Relaxed structures: In0.75Ga0.25As0.0625P0.9375/In0.625Ga0.375As on InP(001)

Each layer is strained to the substrate's lattice, and an alloy is one quasirandom cell.

A superlattice of the two layers (As25Ga12In36P23), relaxed in r2SCAN:
96
Lattice="8.3226 0 0 0 8.3226 0 0 0 34.9276" pbc="T T T"
In 8.318 8.291 0.748
In 4.169 4.185 0.796
In 8.317 4.186 0.774
In 4.17 8.296 0.851
P 2.073 4.161 2.215
P 6.252 4.268 2.255
P 6.284 8.21 2.293
P 2.044 8.321 2.251
In 6.268 2.097 3.616
Ga 6.271 6.216 3.634
In 2.045 2.099 3.685
In 2.047 6.221 3.683
P 4.285 6.239 4.945
P 4.185 2.077 5.043
P 8.287 2.184 5.149
P 8.195 6.138 5.066
In 4.222 4.187 6.441
In 4.233 8.29 6.439
Ga 8.255 4.177 6.463
In 8.259 8.305 6.458
P 1.981 4.184 7.703
P 2.091 8.306 7.787
P 6.333 4.169 7.911
P 6.24 8.317 7.996
In 2.101 2.104 9.176
Ga 6.229 2.097 9.197
In 2.059 6.223 9.207
Ga 6.267 6.227 9.221
P 4.277 2.101 10.545
P 4.267 6.22 10.51
As 8.218 2.072 10.614
P 8.22 6.25 10.574
In 4.234 4.182 12.016
In 4.23 8.3 11.981
In 8.262 4.223 12.08
In 8.261 8.26 12.118
P 2.103 4.171 13.399
P 2.126 8.314 13.422
P 6.227 4.268 13.59
P 6.194 8.214 13.609
In 2.11 2.095 14.859
In 6.22 2.092 14.935
In 2.117 6.228 14.879
Ga 6.206 6.227 14.944
P 8.238 6.245 16.209
P 0.026 2.076 16.301
P 4.246 6.154 16.322
P 4.143 2.173 16.392
In 0 4.187 17.707
Ga 4.171 4.179 17.678
In 4.166 8.308 17.733
In 8.32 8.297 17.715
As 2.2 4.189 19.142
As 6.131 4.162 19.134
As 6.249 0 19.274
As 2.077 8.304 19.282
In 2.124 2.128 20.763
In 6.205 2.126 20.753
In 2.125 6.201 20.808
In 6.201 6.198 20.753
As 8.31 2.192 22.273
As 8.298 6.134 22.285
As 4.181 2.08 22.389
As 4.191 6.244 22.406
Ga 4.202 0.003 23.747
In 8.278 0.004 23.724
Ga 4.191 4.159 23.729
Ga 8.279 4.16 23.714
As 2.072 4.162 24.98
As 2.183 0 25.095
As 6.234 4.16 25.149
As 6.135 0.002 25.266
In 2.113 2.123 26.58
Ga 6.2 2.122 26.578
In 2.114 6.201 26.584
Ga 6.199 6.202 26.582
As 8.219 2.086 27.956
As 8.22 6.237 27.965
As 4.259 2.196 28.079
As 4.257 6.128 28.089
In 4.2 0.006 29.519
In 8.277 0.004 29.516
In 8.289 4.157 29.532
Ga 4.213 4.156 29.552
As 2.078 0.018 31.024
As 2.184 4.144 30.95
As 6.153 4.156 31.039
As 6.239 0.006 31.113
In 2.11 6.224 32.538
In 2.108 2.099 32.602
In 6.221 2.099 32.636
In 6.216 6.224 32.618
As 0.025 6.222 34.095
As 0.004 2.094 34.155
As 4.163 2.066 34.217
As 4.137 6.255 34.164
